Relaxed structures: I41/amd Sn(101) on P4/mbm Nb3Si2(100)

6 cells of Sn(101) on 5 of Nb3Si2(100), with [10-1] along [010]; the film is strained by +1.1% and −0.1% in the plane and −0.3% along its normal. The learned potential PET-MAD placed the film on the substrate, for up to three pairs of terminations. DFT then relaxed up to 6 Å on each side of the interface, with the rest of the substrate held and the rest of the film rigid, and the same atoms of each slab alone.

The interface (Nb60Si40Sn60), relaxed in r2SCAN+rVV10:
160
Lattice="0 6.7197 0 -17.4871 0 0 0 0 40.32" pbc="T T F"
Si -17.485 2.486 7.307
Si -13.988 2.486 7.307
Si -10.49 2.486 7.307
Si -6.993 2.486 7.307
Si -3.495 2.486 7.307
Nb -15.737 4.305 7.861
Nb -12.239 4.305 7.861
Nb -8.742 4.305 7.861
Nb -5.245 4.305 7.861
Nb -1.747 4.305 7.861
Nb -15.739 1.18 8.754
Nb -12.241 1.18 8.754
Nb -8.744 1.18 8.754
Nb -5.246 1.18 8.754
Nb -1.749 1.18 8.754
Si -13.988 5.9 8.876
Si -10.491 5.9 8.876
Si -6.993 5.9 8.876
Si -3.496 5.9 8.876
Si 0.002 5.9 8.876
Nb -13.988 3.363 9.865
Nb -10.491 3.363 9.865
Nb -6.993 3.363 9.865
Nb -3.496 3.363 9.865
Nb 0.002 3.363 9.865
Si -13.991 0.83 10.679
Si -10.493 0.83 10.679
Si -6.996 0.83 10.679
Si -3.499 0.83 10.679
Si -0.001 0.83 10.679
Nb -15.739 5.587 11.032
Nb -12.241 5.587 11.032
Nb -8.744 5.587 11.032
Nb -5.246 5.587 11.032
Nb -1.749 5.587 11.032
Nb -15.739 2.194 12.062
Nb -12.241 2.194 12.062
Nb -8.744 2.194 12.062
Nb -5.247 2.194 12.062
Nb -1.749 2.194 12.062
Si -13.99 4.215 12.342
Si -10.492 4.215 12.342
Si -6.995 4.215 12.342
Si -3.497 4.215 12.342
Si 0 4.215 12.342
Nb -13.99 0 13.197
Nb -10.492 0 13.197
Nb -6.995 0 13.197
Nb -3.497 0 13.197
Nb 0 0 13.197
Si -13.99 2.505 14.052
Si -10.492 2.505 14.052
Si -6.995 2.505 14.052
Si -3.497 2.505 14.052
Si 0 2.505 14.052
Nb -15.738 4.514 14.351
Nb -12.241 4.514 14.351
Nb -8.744 4.514 14.351
Nb -5.246 4.514 14.351
Nb -1.749 4.514 14.351
Nb -15.736 1.127 15.362
Nb -12.236 1.132 15.371
Nb -8.746 1.132 15.4
Nb -5.24 1.14 15.429
Nb -1.757 1.131 15.386
Si -13.985 5.867 15.688
Si -10.496 5.864 15.708
Si -6.99 5.861 15.721
Si -3.499 5.86 15.726
Si -0.002 5.866 15.687
Nb -0.028 3.358 16.547
Nb -13.96 3.359 16.55
Nb -10.503 3.358 16.591
Nb -6.979 3.352 16.586
Nb -3.489 3.353 16.618
Si -13.957 0.829 17.399
Si -10.524 0.839 17.43
Si -0.02 0.831 17.397
Si -6.988 0.829 17.452
Si -3.481 0.833 17.471
Nb -12.264 5.541 17.663
Nb -1.71 5.547 17.675
Nb -15.733 5.582 17.657
Nb -8.769 5.583 17.705
Nb -5.24 5.585 17.718
Nb -15.731 2.241 18.486
Nb -12.266 2.287 18.612
Nb -8.756 2.266 18.607
Nb -1.71 2.266 18.642
Nb -5.249 2.25 18.688
Si -17.381 4.17 19.131
Si -14.106 4.177 19.134
Si -10.465 4.234 19.189
Si -6.968 4.253 19.154
Si -3.504 4.277 19.203
Nb -10.699 0.007 19.932
Nb -17.29 6.685 19.88
Nb -14.081 6.692 19.881
Nb -7.408 6.685 19.931
Nb -3.12 0.01 19.971
Sn -6.797 2.381 21.247
Sn -12.469 4.66 21.249
Sn -15.624 2.177 21.287
Sn -9.766 2.35 21.308
Sn -3.829 2.474 21.267
Sn -1.252 4.711 21.445
Sn -12.62 1.557 21.715
Sn -1.097 1.542 21.793
Sn -6.767 5.08 22.229
Sn -15.636 5.851 22.169
Sn -9.542 5.964 22.34
Sn -4.021 5.985 22.503
Sn -15.561 3.52 23.971
Sn -6.81 1.015 24.085
Sn -9.777 3.57 24.103
Sn -3.881 3.554 24.155
Sn -12.614 0.396 24.402
Sn -1.045 0.346 24.459
Sn -0.972 4.113 24.743
Sn -15.565 0.627 24.846
Sn -12.675 4.168 24.771
Sn -9.697 0.667 24.969
Sn -6.835 4.12 25.016
Sn -3.937 0.702 25.061
Sn -12.649 1.843 27.015
Sn -6.82 1.843 27.015
Sn -0.991 1.843 27.015
Sn -15.564 5.203 27.015
Sn -9.735 5.203 27.015
Sn -3.906 5.203 27.015
Sn -15.565 2.245 27.719
Sn -9.736 2.245 27.719
Sn -3.907 2.245 27.719
Sn -12.651 5.605 27.719
Sn -6.822 5.605 27.719
Sn -0.993 5.605 27.719
Sn -15.564 0.028 29.857
Sn -9.735 0.028 29.857
Sn -3.906 0.028 29.857
Sn -12.65 3.388 29.857
Sn -6.821 3.388 29.857
Sn -0.992 3.388 29.857
Sn -12.651 0.413 30.48
Sn -6.822 0.413 30.48
Sn -0.993 0.413 30.48
Sn -15.566 3.773 30.48
Sn -9.737 3.773 30.48
Sn -3.908 3.773 30.48
Sn -15.556 1.51 32.548
Sn -9.727 1.51 32.548
Sn -3.898 1.51 32.548
Sn -12.641 4.87 32.548
Sn -6.812 4.87 32.548
Sn -0.983 4.87 32.548
Sn -12.644 1.974 33.102
Sn -6.815 1.974 33.102
Sn -0.986 1.974 33.102
Sn -15.559 5.333 33.102
Sn -9.73 5.333 33.102
Sn -3.901 5.333 33.102

The strained slab of I41/amd Sn(101) alone (Sn60), relaxed in r2SCAN+rVV10:
60
Lattice="0 6.7197 0 -17.4871 0 0 0 0 25.6" pbc="T T F"
Sn -15.54 1.981 7.189
Sn -9.712 1.979 7.198
Sn -3.881 1.978 7.201
Sn -12.626 5.337 7.198
Sn -6.797 5.334 7.206
Sn -0.966 5.336 7.199
Sn -12.627 2.437 7.601
Sn -6.797 2.433 7.598
Sn -0.966 2.436 7.6
Sn -15.54 5.801 7.601
Sn -9.712 5.798 7.598
Sn -3.881 5.796 7.597
Sn -12.624 0.318 9.704
Sn -6.795 0.32 9.708
Sn -0.965 0.318 9.705
Sn -15.538 3.677 9.7
Sn -9.71 3.68 9.704
Sn -3.879 3.681 9.706
Sn -15.537 0.646 10.305
Sn -9.71 0.646 10.304
Sn -3.879 0.646 10.304
Sn -12.624 4.006 10.307
Sn -6.794 4.006 10.305
Sn -0.964 4.006 10.306
Sn -12.618 1.839 12.436
Sn -6.789 1.839 12.436
Sn -0.96 1.839 12.436
Sn -15.532 5.199 12.436
Sn -9.703 5.199 12.436
Sn -3.874 5.199 12.436
Sn -15.534 2.241 13.14
Sn -9.705 2.241 13.14
Sn -3.876 2.241 13.14
Sn -12.62 5.601 13.14
Sn -6.79 5.601 13.14
Sn -0.961 5.601 13.14
Sn -15.533 0.024 15.279
Sn -9.704 0.024 15.279
Sn -3.875 0.024 15.279
Sn -12.618 3.384 15.279
Sn -6.789 3.384 15.279
Sn -0.96 3.384 15.279
Sn -12.62 0.409 15.901
Sn -6.791 0.409 15.901
Sn -0.962 0.409 15.901
Sn -15.534 3.769 15.901
Sn -9.705 3.769 15.901
Sn -3.876 3.769 15.901
Sn -15.524 1.506 17.969
Sn -9.695 1.506 17.969
Sn -3.866 1.506 17.969
Sn -12.61 4.866 17.969
Sn -6.781 4.866 17.969
Sn -0.952 4.866 17.969
Sn -12.613 1.97 18.524
Sn -6.784 1.97 18.524
Sn -0.955 1.97 18.524
Sn -15.527 5.329 18.524
Sn -9.698 5.329 18.524
Sn -3.869 5.329 18.524

The interface (Nb60Si40Sn60), relaxed in r2SCAN+rVV10:
160
Lattice="0 6.7197 0 -17.4871 0 0 0 0 40.32" pbc="T T F"
Nb -15.739 1.27 7.454
Nb -12.242 1.27 7.454
Nb -8.744 1.27 7.454
Nb -5.247 1.27 7.454
Nb -1.749 1.27 7.454
Si -13.991 5.93 7.494
Si -10.494 5.93 7.494
Si -6.996 5.93 7.494
Si -3.499 5.93 7.494
Si -0.002 5.93 7.494
Nb -13.991 3.372 8.355
Nb -10.494 3.372 8.355
Nb -6.997 3.372 8.355
Nb -3.499 3.372 8.355
Nb -0.002 3.372 8.355
Si -13.991 0.862 9.257
Si -10.493 0.862 9.257
Si -6.996 0.862 9.257
Si -3.499 0.862 9.257
Si -0.001 0.862 9.257
Nb -15.738 5.603 9.586
Nb -12.241 5.603 9.586
Nb -8.744 5.603 9.586
Nb -5.246 5.603 9.586
Nb -1.749 5.603 9.586
Nb -15.739 2.197 10.603
Nb -12.242 2.197 10.603
Nb -8.744 2.197 10.603
Nb -5.247 2.197 10.603
Nb -1.749 2.197 10.603
Si -13.991 4.182 10.86
Si -10.493 4.182 10.86
Si -6.996 4.182 10.86
Si -3.498 4.182 10.86
Si -0.001 4.182 10.86
Nb -13.992 6.71 11.735
Nb -10.494 6.71 11.735
Nb -6.997 6.71 11.735
Nb -3.499 6.71 11.735
Nb -0.002 6.71 11.735
Si -13.99 2.505 12.576
Si -10.492 2.505 12.576
Si -6.995 2.505 12.576
Si -3.497 2.505 12.576
Si 0 2.505 12.576
Nb -15.738 4.514 12.875
Nb -12.241 4.514 12.875
Nb -8.744 4.514 12.875
Nb -5.246 4.514 12.875
Nb -1.749 4.514 12.875
Nb -15.738 1.154 13.927
Nb -12.241 1.154 13.927
Nb -8.744 1.154 13.927
Nb -5.246 1.154 13.927
Nb -1.749 1.154 13.927
Si -13.99 5.865 14.226
Si -10.492 5.865 14.226
Si -6.995 5.865 14.226
Si -3.497 5.865 14.226
Si 0 5.865 14.226
Nb -13.994 3.347 15.086
Nb -10.492 3.347 15.073
Nb -6.99 3.347 15.085
Nb -3.496 3.353 15.097
Nb -0.001 3.353 15.098
Si -10.492 0.829 15.929
Si -13.99 0.823 15.965
Si -6.994 0.823 15.964
Si -3.492 0.829 15.975
Si -0.004 0.829 15.976
Nb -12.236 5.549 16.196
Nb -8.747 5.549 16.195
Nb -15.73 5.566 16.223
Nb -5.254 5.567 16.222
Nb -1.748 5.552 16.221
Nb -12.236 2.204 17.239
Nb -8.747 2.206 17.237
Nb -15.734 2.252 17.228
Nb -5.249 2.25 17.226
Nb -1.749 2.243 17.274
Si -17.463 4.248 17.61
Si -13.957 4.225 17.587
Si -10.491 4.199 17.559
Si -7.023 4.224 17.585
Si -3.523 4.248 17.608
Nb -10.491 0.013 18.409
Nb -13.984 0.006 18.518
Nb -6.998 0.006 18.515
Nb -3.482 0.054 18.528
Nb -0.013 0.053 18.53
Si -13.984 2.474 19.257
Si -10.489 2.455 19.314
Si -7 2.472 19.251
Si -17.459 2.565 19.347
Si -3.528 2.563 19.345
Nb -1.753 4.539 19.445
Nb -15.667 4.582 19.476
Nb -12.181 4.573 19.462
Nb -8.795 4.574 19.46
Nb -5.317 4.582 19.48
Sn -16.148 0.408 21.038
Sn -4.802 0.411 21.045
Sn -1.734 0.204 21.059
Sn -10.471 0.007 21.227
Sn -13.427 6.239 21.466
Sn -7.516 6.226 21.464
Sn -13.553 3.097 21.769
Sn -7.37 3.106 21.76
Sn -10.468 3.719 21.887
Sn -1.711 2.979 21.958
Sn -16.46 4.052 22.196
Sn -4.446 4.062 22.176
Sn -16.296 1.551 23.878
Sn -4.622 1.563 23.874
Sn -1.713 5.783 23.865
Sn -10.462 1.566 23.992
Sn -13.426 5.144 24.23
Sn -7.494 5.145 24.232
Sn -13.396 2.09 24.726
Sn -7.523 2.095 24.713
Sn -10.459 5.359 24.665
Sn -1.714 2.148 24.833
Sn -16.334 5.42 24.826
Sn -4.582 5.425 24.817
Sn -16.287 3.239 26.868
Sn -10.458 3.239 26.868
Sn -4.629 3.239 26.868
Sn -13.372 6.599 26.868
Sn -7.543 6.599 26.868
Sn -1.714 6.599 26.868
Sn -16.288 0.281 27.572
Sn -10.459 0.281 27.572
Sn -4.63 0.281 27.572
Sn -13.374 3.641 27.572
Sn -7.545 3.641 27.572
Sn -1.716 3.641 27.572
Sn -13.373 1.423 29.71
Sn -7.544 1.423 29.71
Sn -1.715 1.423 29.71
Sn -16.287 4.783 29.71
Sn -10.458 4.783 29.71
Sn -4.629 4.783 29.71
Sn -16.289 1.809 30.333
Sn -10.46 1.809 30.333
Sn -4.631 1.809 30.333
Sn -13.374 5.169 30.333
Sn -7.545 5.169 30.333
Sn -1.716 5.169 30.333
Sn -13.364 2.906 32.401
Sn -7.535 2.906 32.401
Sn -1.706 2.906 32.401
Sn -16.279 6.266 32.401
Sn -10.45 6.266 32.401
Sn -4.621 6.266 32.401
Sn -13.367 0.009 32.955
Sn -7.538 0.009 32.955
Sn -1.709 0.009 32.955
Sn -16.282 3.369 32.955
Sn -10.453 3.369 32.955
Sn -4.624 3.369 32.955

The interface (Nb60Si40Sn60), relaxed in r2SCAN+rVV10:
160
Lattice="0 6.7197 0 -17.4871 0 0 0 0 40.32" pbc="T T F"
Nb -13.99 6.678 7.36
Nb -10.493 6.678 7.36
Nb -6.995 6.678 7.36
Nb -3.498 6.678 7.36
Nb -0.001 6.678 7.36
Si -13.989 2.564 7.796
Si -10.491 2.564 7.796
Si -6.994 2.564 7.796
Si -3.496 2.564 7.796
Si 0.001 2.564 7.796
Nb -15.737 4.481 8.452
Nb -12.239 4.481 8.452
Nb -8.742 4.481 8.452
Nb -5.245 4.481 8.452
Nb -1.747 4.481 8.452
Nb -15.738 1.118 9.233
Nb -12.24 1.118 9.233
Nb -8.743 1.118 9.233
Nb -5.245 1.118 9.233
Nb -1.748 1.118 9.233
Si -13.989 5.838 9.712
Si -10.491 5.838 9.712
Si -6.994 5.838 9.712
Si -3.496 5.838 9.712
Si 0.001 5.838 9.712
Nb -13.991 3.339 10.457
Nb -10.494 3.339 10.457
Nb -6.997 3.339 10.457
Nb -3.499 3.339 10.457
Nb -0.002 3.339 10.457
Si -13.989 0.865 11.321
Si -10.492 0.865 11.321
Si -6.995 0.865 11.321
Si -3.497 0.865 11.321
Si 0 0.865 11.321
Nb -15.738 5.6 11.675
Nb -12.241 5.6 11.675
Nb -8.743 5.6 11.675
Nb -5.246 5.6 11.675
Nb -1.748 5.6 11.675
Nb -15.738 2.206 12.674
Nb -12.241 2.206 12.674
Nb -8.744 2.206 12.674
Nb -5.246 2.206 12.674
Nb -1.749 2.206 12.674
Si -13.99 4.215 12.973
Si -10.492 4.215 12.973
Si -6.995 4.215 12.973
Si -3.497 4.215 12.973
Si 0 4.215 12.973
Nb -13.99 0 13.828
Nb -10.492 0 13.828
Nb -6.995 0 13.828
Nb -3.497 0 13.828
Nb 0 0 13.828
Si -13.99 2.516 14.678
Si -10.483 2.519 14.691
Si -6.994 2.515 14.698
Si -3.495 2.513 14.695
Si -0.004 2.515 14.689
Nb -15.739 4.512 14.965
Nb -12.24 4.509 14.968
Nb -8.736 4.516 14.985
Nb -5.244 4.514 14.978
Nb -1.752 4.516 14.985
Nb -15.735 1.143 16.006
Nb -12.236 1.142 15.995
Nb -8.742 1.144 16.033
Nb -5.245 1.144 16.024
Nb -1.744 1.147 16.04
Si -17.48 5.87 16.333
Si -13.99 5.866 16.312
Si -10.489 5.864 16.326
Si -6.985 5.877 16.358
Si -3.503 5.879 16.357
Nb -10.512 3.349 17.22
Nb -17.47 3.352 17.203
Nb -13.979 3.359 17.189
Nb -7 3.357 17.23
Nb -3.495 3.358 17.216
Si -13.976 0.817 18.032
Si -10.52 0.824 18.046
Si -17.447 0.803 18.098
Si -6.994 0.818 18.13
Si -3.495 0.815 18.131
Nb -15.721 5.532 18.238
Nb -12.239 5.541 18.228
Nb -5.248 5.542 18.283
Nb -8.749 5.554 18.273
Nb -1.732 5.554 18.266
Nb -5.243 2.341 19.235
Nb -15.675 2.294 19.258
Nb -12.269 2.275 19.314
Nb -1.68 2.26 19.332
Nb -8.813 2.221 19.358
Si -13.967 4.234 19.69
Si -10.513 4.245 19.734
Si -3.386 4.196 19.733
Si -17.458 4.216 19.772
Si -7.134 4.154 19.762
Sn -14.24 6.713 20.816
Sn -11.018 0.072 20.905
Sn -8.032 6.55 21.102
Sn -2.264 6.471 21.057
Sn -5.116 0.544 21.466
Sn -17.234 1.634 21.516
Sn -5.301 4.245 21.727
Sn -14.287 2.886 21.984
Sn -2.57 2.85 22.106
Sn -11.239 3.165 22.051
Sn -16.985 5.463 22.056
Sn -8.237 2.817 22.186
Sn -11.183 0.777 23.941
Sn -8.24 5.201 23.939
Sn -14.146 5.197 23.958
Sn -2.413 5.201 24.014
Sn -5.394 1.581 24.215
Sn -17.067 1.881 24.363
Sn -14.091 1.368 24.75
Sn -11.159 4.579 24.757
Sn -5.374 4.566 24.82
Sn -8.336 1.343 24.851
Sn -2.471 1.324 24.869
Sn -17.05 4.734 24.896
Sn -17.028 0.2 26.918
Sn -11.199 0.2 26.918
Sn -5.37 0.2 26.918
Sn -14.113 3.56 26.918
Sn -8.284 3.56 26.918
Sn -2.455 3.56 26.918
Sn -17.03 3.158 27.622
Sn -11.2 3.158 27.622
Sn -5.372 3.158 27.622
Sn -14.115 6.518 27.622
Sn -8.286 6.518 27.622
Sn -2.457 6.518 27.622
Sn -14.114 2.016 29.761
Sn -8.285 2.016 29.761
Sn -2.456 2.016 29.761
Sn -17.028 5.376 29.761
Sn -11.199 5.376 29.761
Sn -5.37 5.376 29.761
Sn -17.03 1.631 30.383
Sn -11.201 1.631 30.383
Sn -5.372 1.631 30.383
Sn -14.115 4.991 30.383
Sn -8.286 4.991 30.383
Sn -2.457 4.991 30.383
Sn -14.105 0.533 32.451
Sn -8.276 0.533 32.451
Sn -2.447 0.533 32.451
Sn -17.02 3.893 32.451
Sn -11.191 3.893 32.451
Sn -5.362 3.893 32.451
Sn -17.023 0.07 33.006
Sn -11.194 0.07 33.006
Sn -5.365 0.07 33.006
Sn -14.108 3.43 33.006
Sn -8.279 3.43 33.006
Sn -2.45 3.43 33.006
